Relaxed surfaces of ZnMnO3 (R-3)

Miller indices refer to the conventional cell with roughly a = 5.0 Å, c = 13.8 Å. A slab's termination, or an adsorbate's site, needn't be the most stable one. Unless it was free, the lattice is the bulk crystal's, which may come from another functional.

A (01-12) slab (6 Mn, 18 O and 6 Zn atoms, net moment 18 μB), relaxed in r2SCAN+rVV10:
30
Lattice="4.9409 0 0 0 5.3847 0 0 0 23.9398" pbc="T T F"
O 4.303 3.04 7.219
O 3.377 0.481 7.362
Zn 2.611 3.854 7.613
Mn 4.861 1.46 7.795
O 1.025 5.27 8.185
O 1.55 2.331 8.324
Mn 2.468 0.815 8.962
Zn 0.056 3.858 9.136
O 4.093 1.699 9.412
O 3.159 4.507 9.578
O 1.796 0.845 10.75
O 0.856 3.636 10.939
Zn 0.02 1.578 11.186
Mn 2.472 4.534 11.311
O 3.438 3.031 11.913
O 3.974 0.087 12.027
Mn 4.939 3.968 12.629
Zn 2.45 1.54 12.754
O 1.614 4.866 13
O 0.675 2.273 13.189
O 4.252 3.995 14.362
O 3.318 1.419 14.527
Zn 2.414 4.645 14.804
Mn 0.002 2.303 14.978
O 0.921 0.787 15.616
O 1.446 3.233 15.755
Mn 2.55 1.657 16.145
Zn 4.801 4.648 16.327
O 4.035 2.637 16.577
O 3.108 0.078 16.72

A (01-12) slab (10 Mn, 30 O and 10 Zn atoms, net moment 30 μB), relaxed in r2SCAN+rVV10 with the first 20 atoms held:
50
Lattice="4.9409 0 0 0 5.3847 0 0 0 31.1981" pbc="T T F"
O 3.979 0.081 12.022
Mn 0 3.964 12.631
Zn 2.47 1.553 12.807
O 1.618 4.864 12.985
O 0.656 2.254 13.171
O 4.285 3.981 14.398
O 3.323 1.372 14.584
Zn 2.47 4.682 14.762
Mn 0 2.272 14.938
O 0.962 0.77 15.547
O 1.508 3.199 15.651
Mn 2.47 1.697 16.26
Zn 0 4.671 16.436
O 4.088 2.597 16.614
O 3.126 5.372 16.8
O 1.815 1.714 18.027
O 0.853 4.489 18.213
Zn 0 2.415 18.391
Mn 2.47 0.005 18.567
O 3.432 3.888 19.176
O 4.305 3.038 7.216
O 3.377 0.479 7.359
Zn 2.61 3.852 7.609
Mn 4.862 1.458 7.792
O 1.025 5.268 8.182
O 1.549 2.329 8.324
Mn 2.469 0.813 8.96
Zn 0.056 3.855 9.134
O 4.095 1.697 9.411
O 3.16 4.503 9.573
O 1.803 0.844 10.746
O 0.851 3.635 10.943
Zn 0.026 1.568 11.18
Mn 2.472 4.537 11.307
O 3.433 3.032 11.927
O 3.979 0.937 19.271
Mn 4.939 4.816 19.891
Zn 2.444 2.4 20.018
O 1.619 0.334 20.255
O 0.667 3.124 20.452
O 4.252 4.851 21.625
O 3.317 2.272 21.787
Zn 2.414 0.114 22.064
Mn 0.001 3.155 22.238
O 0.921 1.64 22.874
O 1.445 4.086 23.016
Mn 2.55 2.511 23.406
Zn 4.801 0.117 23.589
O 4.034 3.489 23.839
O 3.107 0.931 23.982
